Relaxed structures from a DFT study of randomly placed interstitial O atoms in Ti (P63/mmc); 3.1 per 100 lattice sites

They can include metastable forms, forms that only their symmetry keeps from distorting, and reference structures, such as a clean host or a free molecule. Many lattices were held, and may come from another functional. Learned potentials proposed many of the starting structures, and made any amorphous part.

A periodic cell (6 O and 192 Ti atoms), relaxed in PBEsol with the lattice free:
198
Lattice="11.6185 0.0037 9.2273 -5.8168 -10.0503 9.2328 5.8092 -10.0445 -9.231" pbc="T T T"
Ti 4.355 -9.211 -5.763
Ti 5.806 -11.71 -5.726
Ti 7.261 -9.177 -5.747
Ti 2.901 -13.397 -3.454
Ti 5.79 -13.402 -3.471
Ti 7.255 -10.87 -3.472
Ti 2.897 -8.375 -3.462
Ti 5.793 -8.368 -3.468
Ti 8.712 -8.371 -3.473
Ti 4.36 -5.857 -3.474
Ti 4.343 -10.878 -3.449
Ti 10.165 -10.889 -3.449
Ti 2.895 -16.739 -1.157
Ti 1.436 -14.238 -1.159
Ti 7.257 -14.24 -1.168
Ti 8.693 -11.722 -1.16
Ti 11.641 -11.723 -1.192
Ti 4.358 -9.19 -1.158
Ti 7.258 -9.19 -1.17
Ti 10.161 -9.192 -1.188
Ti 13.082 -9.202 -1.2
Ti 2.912 -6.694 -1.16
Ti 5.812 -6.692 -1.151
Ti 8.702 -6.699 -1.16
Ti 4.354 -14.243 -1.149
Ti 2.884 -11.712 -1.14
Ti 5.813 -11.709 -1.15
Ti 1.454 -9.197 -1.148
Ti 1.45 -4.19 -1.144
Ti 4.35 -4.199 -1.142
O 11.627 -10.033 -0.009
Ti -0.002 -18.422 1.142
Ti 2.889 -18.422 1.143
Ti 1.441 -15.91 1.14
Ti 4.351 -15.933 1.127
Ti 7.248 -15.913 1.137
Ti -0.001 -13.403 1.139
Ti 2.897 -13.407 1.114
Ti 5.812 -13.399 1.107
Ti 8.698 -13.418 1.115
Ti 11.613 -13.429 1.126
Ti 1.427 -10.878 1.128
Ti 4.349 -10.877 1.116
Ti 7.259 -10.861 1.111
Ti 15.96 -10.875 1.138
Ti 2.908 -8.37 1.14
Ti 5.804 -8.372 1.144
Ti 1.451 -5.883 1.124
Ti 4.357 -5.867 1.144
Ti 7.261 -5.874 1.149
Ti 10.165 -5.863 1.13
Ti -0.01 -3.352 1.121
Ti 2.902 -3.352 1.12
Ti 5.792 -3.368 1.139
Ti 1.448 -0.829 1.121
Ti 10.196 -10.906 1.151
Ti 13.092 -10.876 1.182
Ti -0.009 -8.371 1.151
Ti 8.688 -8.363 1.166
Ti 11.628 -8.359 1.176
Ti 14.542 -8.352 1.165
O 4.352 -12.559 2.304
O 10.149 -12.573 2.315
O 1.449 -2.51 2.312
Ti 4.354 -19.256 3.469
Ti 5.802 -16.752 3.469
Ti -0.016 -16.748 3.452
Ti 2.908 -16.742 3.461
Ti 8.709 -16.743 3.463
Ti 1.424 -14.257 3.485
Ti 7.254 -14.251 3.501
Ti -1.472 -14.23 3.46
Ti 4.363 -14.241 3.49
Ti 10.163 -14.239 3.508
Ti 13.089 -14.237 3.48
Ti -0.017 -11.71 3.474
Ti 2.908 -11.708 3.504
Ti 5.815 -11.715 3.496
Ti 8.702 -11.712 3.506
Ti 11.627 -11.726 3.493
Ti 14.535 -11.714 3.484
Ti -1.452 -9.204 3.464
Ti 1.449 -9.196 3.459
Ti 4.354 -9.174 3.482
Ti 7.252 -9.213 3.479
Ti 10.159 -9.182 3.472
Ti 13.081 -9.201 3.466
Ti 0.002 -6.695 3.467
Ti 2.895 -6.693 3.463
Ti 5.812 -6.693 3.458
Ti 8.695 -6.701 3.485
Ti 11.625 -6.68 3.511
Ti 14.536 -6.696 3.48
Ti -1.469 -4.193 3.482
Ti 1.451 -4.191 3.5
Ti 4.376 -4.192 3.481
Ti 7.266 -4.172 3.465
Ti 10.161 -4.166 3.5
Ti 2.907 -1.667 3.503
Ti 5.812 -1.667 3.468
Ti 1.438 -15.945 5.741
Ti -0.015 -13.399 5.733
Ti 2.889 -13.411 5.723
Ti 1.43 -10.876 5.735
Ti 4.368 -10.859 5.741
Ti 5.8 -18.415 5.776
Ti 8.714 -18.42 5.756
Ti 4.348 -15.918 5.762
Ti 7.257 -15.913 5.768
Ti 10.162 -15.923 5.77
Ti 13.065 -15.917 5.76
Ti -2.904 -13.396 5.773
Ti 5.807 -13.408 5.762
Ti 8.697 -13.4 5.765
Ti 11.627 -13.404 5.764
Ti -1.478 -10.877 5.753
Ti 7.255 -10.879 5.785
Ti 10.164 -10.873 5.764
Ti 13.072 -10.877 5.783
Ti -2.906 -8.375 5.768
Ti -0.006 -8.376 5.761
Ti 2.887 -8.379 5.762
Ti 5.808 -8.367 5.771
Ti 8.711 -8.38 5.774
Ti 11.616 -8.383 5.779
Ti -1.46 -5.867 5.763
Ti 1.443 -5.882 5.771
Ti 4.347 -5.879 5.76
Ti 7.249 -5.863 5.763
Ti 10.145 -5.868 5.761
Ti 13.082 -5.859 5.766
Ti 2.914 -3.365 5.757
Ti 5.806 -3.365 5.754
Ti 8.699 -3.348 5.769
Ti 11.611 -3.332 5.762
Ti 7.274 -0.848 5.769
O 1.448 -12.558 6.923
Ti 10.163 -19.244 8.067
Ti 5.805 -16.729 8.063
Ti 8.717 -16.747 8.064
Ti 11.615 -16.743 8.07
Ti 1.448 -14.242 8.108
Ti 4.357 -14.232 8.108
Ti 7.272 -14.212 8.085
Ti 10.162 -14.231 8.073
Ti -2.895 -11.704 8.098
Ti -0.008 -11.721 8.119
Ti 2.902 -11.708 8.11
Ti 5.801 -11.699 8.082
Ti 8.71 -11.707 8.084
Ti 11.604 -11.718 8.081
Ti -4.364 -9.199 8.067
Ti -1.459 -9.204 8.088
Ti 1.442 -9.187 8.103
Ti 4.356 -9.198 8.087
Ti 7.255 -9.199 8.081
Ti 10.167 -9.21 8.08
Ti -0.01 -6.7 8.072
Ti 2.898 -6.695 8.072
Ti 5.809 -6.695 8.078
Ti 8.714 -6.697 8.071
Ti 11.612 -6.692 8.076
Ti 4.356 -4.199 8.074
Ti 7.271 -4.197 8.062
Ti 10.161 -4.19 8.07
Ti 8.736 -1.682 8.053
Ti 11.616 -1.66 8.085
Ti 7.259 -15.899 10.352
Ti 10.162 -15.911 10.368
Ti 2.886 -13.393 10.357
Ti 5.804 -13.384 10.35
Ti 8.728 -13.385 10.36
Ti -1.451 -10.874 10.38
Ti 1.446 -10.879 10.382
Ti 4.36 -10.879 10.383
Ti 7.254 -10.882 10.383
Ti 10.16 -10.884 10.384
Ti -0.011 -8.375 10.389
Ti 2.897 -8.379 10.382
Ti 5.809 -8.379 10.387
Ti 8.711 -8.377 10.376
Ti 4.348 -5.889 10.36
Ti 7.266 -5.869 10.374
Ti 10.157 -5.858 10.373
Ti 8.706 -3.353 10.376
O 5.803 -15.058 11.546
Ti 7.257 -14.213 12.735
Ti 2.896 -11.715 12.702
Ti 5.805 -11.689 12.72
Ti 8.712 -11.716 12.701
Ti 1.444 -9.209 12.694
Ti 4.35 -9.201 12.689
Ti 7.266 -9.201 12.697
Ti 5.802 -6.695 12.694
Ti 8.716 -6.701 12.686
Ti 4.349 -10.883 15
Ti 7.258 -10.891 15.002
Ti 5.801 -8.381 14.99

A periodic cell (6 O and 192 Ti atoms), relaxed in PBEsol with the lattice free:
198
Lattice="-8.7243 10.0517 -4.6204 -2.9046 5.0203 13.8423 11.6233 10.0437 -0.0002" pbc="T T T"
Ti -7.287 9.212 -3.452
Ti -5.817 11.718 -3.473
Ti -2.902 11.721 -3.471
Ti -4.362 14.222 -3.472
Ti -1.462 14.227 -3.466
Ti 2.899 16.746 -3.468
Ti -0.009 16.719 -3.445
Ti 1.446 19.244 -3.431
O 4.347 12.56 -2.311
Ti -1.458 5.868 -1.157
Ti 1.446 5.861 -1.155
Ti -5.807 8.381 -1.154
Ti -2.908 8.38 -1.152
Ti -7.248 10.886 -1.163
Ti -4.356 10.889 -1.162
Ti -1.452 10.896 -1.161
Ti 7.268 10.892 -1.176
Ti -5.816 13.394 -1.165
Ti -2.908 13.402 -1.159
Ti -0.002 13.411 -1.154
Ti 8.719 13.42 -1.166
Ti -1.464 15.907 -1.157
Ti -0.015 18.407 -1.172
Ti -4.364 5.872 -1.144
Ti -0.001 8.373 -1.148
Ti 2.9 8.377 -1.14
Ti 1.429 10.88 -1.135
Ti 4.354 10.88 -1.121
Ti 2.894 13.406 -1.12
Ti 5.806 13.403 -1.126
Ti 1.449 15.914 -1.147
Ti 4.357 15.933 -1.139
Ti 2.91 18.414 -1.147
O 8.719 10.042 -0.001
Ti -1.442 4.189 1.145
Ti -2.904 6.698 1.145
Ti 0.005 6.694 1.148
Ti 2.904 6.686 1.148
Ti -7.271 9.207 1.139
Ti -4.363 9.202 1.148
Ti -1.452 9.207 1.143
Ti -8.704 11.714 1.111
Ti -5.812 11.711 1.137
Ti -2.909 11.713 1.138
Ti -0.007 11.721 1.145
Ti 2.884 11.711 1.138
Ti -7.245 14.235 1.119
Ti -4.36 14.222 1.145
Ti -1.46 14.225 1.149
Ti 4.345 14.253 1.136
Ti -2.917 16.735 1.146
Ti -0.014 16.736 1.149
Ti 5.802 16.743 1.148
Ti 1.437 19.228 1.134
Ti 0.022 1.68 1.169
Ti 1.458 4.187 1.152
Ti 5.806 6.683 1.163
Ti 1.458 9.205 1.158
Ti 4.359 9.181 1.165
Ti 7.257 9.186 1.178
Ti 5.788 11.715 1.167
Ti 8.731 11.714 1.201
Ti 1.433 14.232 1.155
Ti 7.275 14.249 1.167
Ti 2.895 16.738 1.155
Ti -1.458 19.23 1.171
O -10.155 12.556 2.306
Ti -4.368 5.894 3.441
Ti -1.454 5.88 3.439
Ti -4.351 10.887 3.446
Ti -1.464 10.881 3.448
Ti 4.34 10.866 3.434
Ti 7.25 10.876 3.409
Ti 5.806 13.404 3.419
Ti 8.712 13.425 3.436
Ti 0.01 3.361 3.46
Ti 1.448 5.871 3.463
Ti 4.348 5.852 3.46
Ti -5.818 8.381 3.455
Ti -2.905 8.382 3.454
Ti -0.009 8.381 3.454
Ti 2.906 8.364 3.464
Ti 5.805 8.362 3.466
Ti -7.246 10.869 3.485
Ti 1.449 10.878 3.467
Ti 10.207 10.87 3.452
Ti -8.728 13.412 3.502
Ti -5.805 13.41 3.467
Ti -2.911 13.391 3.453
Ti -0.015 13.402 3.465
Ti 2.921 13.406 3.458
Ti -4.364 15.909 3.458
Ti -1.46 15.912 3.454
Ti 1.45 15.919 3.454
Ti 4.354 15.921 3.461
Ti -2.917 18.415 3.456
Ti 0.001 18.416 3.468
Ti 2.896 18.426 3.465
Ti 1.442 20.919 3.491
O 7.25 12.55 4.605
Ti -1.422 4.2 5.74
Ti 1.455 9.182 5.747
Ti -8.712 11.712 5.723
Ti -5.805 11.718 5.732
Ti -2.906 11.705 5.749
Ti -0.007 11.703 5.732
Ti 2.904 11.704 5.735
Ti -7.254 14.244 5.729
Ti -4.341 14.234 5.744
Ti -1.475 14.229 5.74
Ti 1.448 14.229 5.724
Ti -10.19 14.258 5.734
Ti 4.355 19.227 5.748
Ti -0.018 21.755 5.742
Ti -2.909 6.689 5.757
Ti -0.006 6.702 5.751
Ti 2.916 6.692 5.769
Ti -4.361 9.208 5.75
Ti -1.458 9.202 5.758
Ti 4.36 9.205 5.774
Ti 5.79 11.708 5.794
Ti 8.72 11.747 5.764
Ti 4.352 14.245 5.763
Ti 7.237 14.242 5.799
Ti -5.813 16.741 5.75
Ti -2.906 16.745 5.76
Ti -0.001 16.733 5.751
Ti 2.894 16.741 5.754
Ti 5.816 16.752 5.779
Ti -4.358 19.247 5.762
Ti -1.456 19.249 5.755
Ti 1.447 19.239 5.765
O -7.268 12.567 6.92
O 1.446 12.554 6.921
Ti -1.452 5.895 8.088
Ti 1.451 5.87 8.065
Ti -5.81 8.382 8.085
Ti -2.913 8.377 8.062
Ti 0.006 8.381 8.08
Ti 2.898 8.372 8.085
Ti -7.274 10.889 8.114
Ti -4.35 10.88 8.093
Ti -1.476 10.882 8.095
Ti 1.445 10.88 8.122
Ti 4.359 10.869 8.098
Ti 7.249 10.865 8.068
Ti -8.724 13.418 8.11
Ti -5.81 13.407 8.112
Ti -2.914 13.402 8.086
Ti -0.013 13.4 8.108
Ti 2.905 13.398 8.107
Ti 5.797 13.408 8.075
Ti 8.718 13.409 8.101
Ti -7.264 15.942 8.086
Ti -4.358 15.91 8.073
Ti -1.469 15.9 8.067
Ti 1.455 15.917 8.094
Ti 4.374 15.908 8.07
Ti 7.264 15.923 8.089
Ti -5.81 18.428 8.066
Ti -2.91 18.423 8.068
Ti -0.02 18.421 8.075
Ti 2.926 18.425 8.089
Ti -1.459 20.938 8.054
Ti 1.428 20.937 8.083
Ti 0.017 23.441 8.055
Ti -0.011 16.735 10.343
Ti 2.9 16.735 10.342
Ti 1.447 19.253 10.336
Ti -2.896 6.704 10.376
Ti 0.015 6.694 10.372
Ti -4.348 9.204 10.378
Ti -1.45 9.197 10.371
Ti 1.457 9.191 10.392
Ti -8.742 11.718 10.363
Ti -5.806 11.712 10.378
Ti -2.91 11.722 10.382
Ti -0.016 11.708 10.382
Ti 2.92 11.703 10.383
Ti 5.815 11.704 10.374
Ti -7.272 14.242 10.37
Ti -4.351 14.237 10.388
Ti -1.47 14.234 10.382
Ti 1.445 14.215 10.358
Ti 4.352 14.227 10.39
Ti 7.267 14.224 10.4
Ti -2.906 16.741 10.367
Ti 5.809 16.748 10.387
Ti -1.469 19.264 10.351
Ti 4.373 19.252 10.377
Ti 5.815 13.382 12.648
Ti -1.451 5.863 12.685
Ti -2.897 8.374 12.682
Ti -0.006 8.378 12.688
Ti 1.452 10.883 12.696
Ti 4.365 10.884 12.688
Ti 2.882 13.382 12.677
Ti 7.275 15.912 12.658

A periodic cell (6 O and 192 Ti atoms), relaxed in PBEsol with the lattice free:
198
Lattice="1.4503 -2.5098 13.8398 -13.0756 -7.5377 0.0008 7.2623 -12.5591 -4.6162" pbc="T T T"
Ti -4.326 -15.947 -3.466
Ti -1.429 -15.909 -3.493
Ti 1.455 -15.92 -3.468
Ti 0.022 -13.391 -3.484
Ti 2.907 -13.403 -3.473
Ti 5.8 -13.405 -3.459
Ti 4.365 -10.896 -3.463
Ti -5.821 -18.45 -3.436
Ti -2.908 -18.465 -3.445
O -2.892 -15.085 -2.303
Ti -4.356 -19.27 -1.16
Ti -5.846 -16.755 -1.161
Ti -7.302 -14.243 -1.196
Ti -4.334 -14.219 -1.161
Ti 1.459 -14.23 -1.153
Ti 4.358 -14.234 -1.158
Ti -8.727 -11.705 -1.197
Ti -5.832 -11.712 -1.196
Ti -2.93 -11.686 -1.188
Ti 2.912 -11.728 -1.169
Ti 5.801 -11.736 -1.155
Ti -7.271 -9.189 -1.179
Ti -4.363 -9.186 -1.185
Ti -1.46 -9.193 -1.153
Ti 4.357 -9.22 -1.166
Ti -2.904 -6.684 -1.153
Ti -0.002 -6.672 -1.162
Ti 2.882 -6.694 -1.18
Ti 1.451 -4.171 -1.165
Ti -2.883 -16.767 -1.119
Ti 0.024 -16.752 -1.127
Ti -1.437 -14.239 -1.115
Ti -0.005 -11.733 -1.148
Ti 1.463 -9.201 -1.149
O -7.285 -12.554 0.007
O -4.379 -12.543 0.009
Ti -5.811 -18.436 1.146
Ti 0.014 -13.413 1.143
Ti 2.914 -13.396 1.137
Ti -1.449 -10.892 1.127
Ti 1.463 -10.885 1.115
Ti 4.358 -10.891 1.141
Ti -2.935 -8.361 1.13
Ti 0.003 -8.363 1.111
Ti 2.922 -8.361 1.134
Ti -1.456 -5.864 1.149
Ti -2.911 -3.355 1.15
Ti -2.907 -18.447 1.17
Ti -7.267 -15.935 1.186
Ti -4.369 -15.941 1.162
Ti -1.441 -15.926 1.155
Ti 1.456 -15.91 1.153
Ti -8.729 -13.404 1.204
Ti -5.83 -13.394 1.207
Ti -2.915 -13.4 1.187
Ti 5.81 -13.408 1.152
Ti -10.201 -10.885 1.173
Ti -7.302 -10.871 1.214
Ti -4.351 -10.871 1.213
Ti -11.632 -8.402 1.176
Ti -8.707 -8.372 1.174
Ti -5.822 -8.374 1.17
Ti -7.269 -5.863 1.159
Ti -4.363 -5.862 1.16
Ti 1.445 -5.861 1.156
Ti -0.013 -3.358 1.152
O 0.001 -10.042 2.3
Ti -4.361 -19.261 3.448
Ti 5.81 -11.718 3.446
Ti -1.448 -19.25 3.463
Ti -5.816 -16.757 3.46
Ti -2.907 -16.747 3.463
Ti 0.008 -16.742 3.459
Ti 2.908 -16.743 3.461
Ti -7.286 -14.26 3.469
Ti -4.367 -14.269 3.458
Ti -1.439 -14.252 3.48
Ti 1.468 -14.238 3.459
Ti 4.361 -14.238 3.453
Ti 7.264 -14.232 3.451
Ti -8.744 -11.716 3.464
Ti -5.825 -11.715 3.454
Ti -2.926 -11.722 3.487
Ti 0.015 -11.711 3.505
Ti 2.928 -11.733 3.473
Ti -10.159 -9.205 3.46
Ti -7.254 -9.193 3.486
Ti -4.359 -9.182 3.48
Ti -1.459 -9.189 3.482
Ti 1.452 -9.195 3.492
Ti 4.345 -9.212 3.474
Ti -8.7 -6.705 3.478
Ti -5.808 -6.692 3.465
Ti -2.911 -6.689 3.472
Ti -0.008 -6.668 3.484
Ti 2.889 -6.699 3.476
Ti -4.354 -4.183 3.464
Ti -1.459 -4.181 3.46
Ti 1.446 -4.174 3.46
Ti -0.002 -1.674 3.459
Ti -1.454 -15.931 5.742
Ti -2.913 -13.407 5.74
Ti 0.001 -13.408 5.738
Ti -1.469 -10.881 5.721
Ti 1.487 -10.88 5.74
Ti -4.381 -20.947 5.762
Ti -5.824 -18.424 5.75
Ti -2.91 -18.416 5.768
Ti 0.012 -18.417 5.752
Ti -7.264 -15.915 5.772
Ti -4.367 -15.916 5.763
Ti 1.457 -15.909 5.756
Ti 4.358 -15.91 5.766
Ti -8.718 -13.396 5.774
Ti -5.811 -13.404 5.761
Ti 2.906 -13.405 5.756
Ti 5.799 -13.398 5.752
Ti -10.175 -10.887 5.773
Ti -7.268 -10.89 5.775
Ti -4.386 -10.878 5.751
Ti 4.363 -10.885 5.767
Ti -11.626 -8.388 5.768
Ti -8.721 -8.382 5.78
Ti -5.815 -8.368 5.777
Ti -2.915 -8.366 5.773
Ti -0.006 -8.36 5.752
Ti 2.917 -8.362 5.776
Ti -7.264 -5.869 5.774
Ti -4.367 -5.863 5.766
Ti -1.463 -5.862 5.77
Ti 1.451 -5.861 5.77
Ti -2.911 -3.355 5.767
Ti -0.008 -3.359 5.765
O -1.451 -12.546 6.919
Ti -4.368 -19.261 8.023
Ti -1.445 -19.267 8.037
Ti 7.238 -14.245 8.039
Ti -5.822 -16.752 8.058
Ti -2.913 -16.729 8.072
Ti 0.014 -16.735 8.076
Ti 2.907 -16.747 8.069
Ti -7.27 -14.234 8.064
Ti -4.381 -14.239 8.091
Ti -1.453 -14.224 8.102
Ti 1.471 -14.233 8.095
Ti 4.354 -14.229 8.072
Ti -8.713 -11.716 8.067
Ti -5.815 -11.714 8.073
Ti -2.915 -11.706 8.104
Ti 0.002 -11.703 8.111
Ti 2.905 -11.712 8.08
Ti 5.805 -11.722 8.058
Ti -10.168 -9.202 8.067
Ti -7.26 -9.206 8.072
Ti -4.365 -9.207 8.084
Ti -1.455 -9.18 8.099
Ti 1.456 -9.201 8.081
Ti 4.358 -9.207 8.072
Ti -5.806 -6.696 8.075
Ti -2.909 -6.692 8.077
Ti 0.001 -6.689 8.072
Ti 2.902 -6.687 8.075
Ti -1.454 -4.183 8.073
Ti 1.45 -4.182 8.067
O -2.921 -20.123 9.207
Ti -5.83 -18.428 10.382
Ti -7.281 -15.907 10.378
Ti -4.378 -15.915 10.383
Ti -1.435 -15.908 10.355
Ti -8.736 -13.391 10.369
Ti -5.835 -13.371 10.376
Ti -2.922 -13.381 10.368
Ti 0.024 -13.385 10.363
Ti 2.916 -13.386 10.378
Ti -10.179 -10.907 10.362
Ti -7.283 -10.883 10.375
Ti -4.381 -10.869 10.384
Ti -1.451 -10.869 10.368
Ti 1.47 -10.873 10.382
Ti 4.365 -10.884 10.376
Ti -8.702 -8.382 10.376
Ti -5.811 -8.376 10.382
Ti -2.916 -8.376 10.388
Ti -0.001 -8.369 10.374
Ti 2.903 -8.365 10.374
Ti -4.356 -5.861 10.375
Ti -1.459 -5.87 10.373
Ti 1.442 -5.863 10.377
Ti -0.006 -3.359 10.375
Ti -10.168 -9.223 12.624
Ti -8.726 -11.715 12.676
Ti -7.24 -9.214 12.661
Ti -4.352 -9.2 12.698
Ti -5.792 -6.699 12.673
Ti -2.905 -6.693 12.685
Ti -0.001 -6.687 12.681
Ti -1.453 -4.189 12.682
Ti 1.456 -4.182 12.676
